Relaxed crystal structures

TmTe3 (Cmcm), relaxed in optB86b-vdW:
{"group": "Cmcm", "cell": {"a": 4.297, "b": 25.376, "c": 4.297}, "sites": [["Tm", "4c", 0, 0.1703, 0.25], ["Te", "4c", 0, 0.2938, 0.25], ["Te", "4c", 0, 0.5731, 0.25], ["Te", "4c", 0, 0.9272, 0.25]]}

BaTe2Cl (Cmcm), relaxed in optB86b-vdW:
{"group": "Cmcm", "cell": {"a": 4.409, "b": 26.509, "c": 4.408}, "sites": [["Ba", "4c", 0, 0.1725, 0.25], ["Cl", "4c", 0, 0.2932, 0.25], ["Te", "4c", 0, 0.5695, 0.25], ["Te", "4c", 0, 0.9307, 0.25]]}

KTe2Cl (Cmcm), relaxed in optB86b-vdW:
{"group": "Cmcm", "cell": {"a": 4.208, "b": 28.697, "c": 4.219}, "sites": [["K", "4c", 0, 0.1953, 0.25], ["Cl", "4c", 0, 0.3043, 0.25], ["Te", "4c", 0, 0.5529, 0.25], ["Te", "4c", 0, 0.9205, 0.25]]}

BiTe2S (Cmcm), relaxed in optB86b-vdW:
{"group": "Cmcm", "cell": {"a": 4.361, "b": 24.652, "c": 4.175}, "sites": [["Bi", "4c", 0, 0.1832, 0.25], ["S", "4c", 0, 0.2933, 0.25], ["Te", "4c", 0, 0.5773, 0.25], ["Te", "4c", 0, 0.9335, 0.25]]}
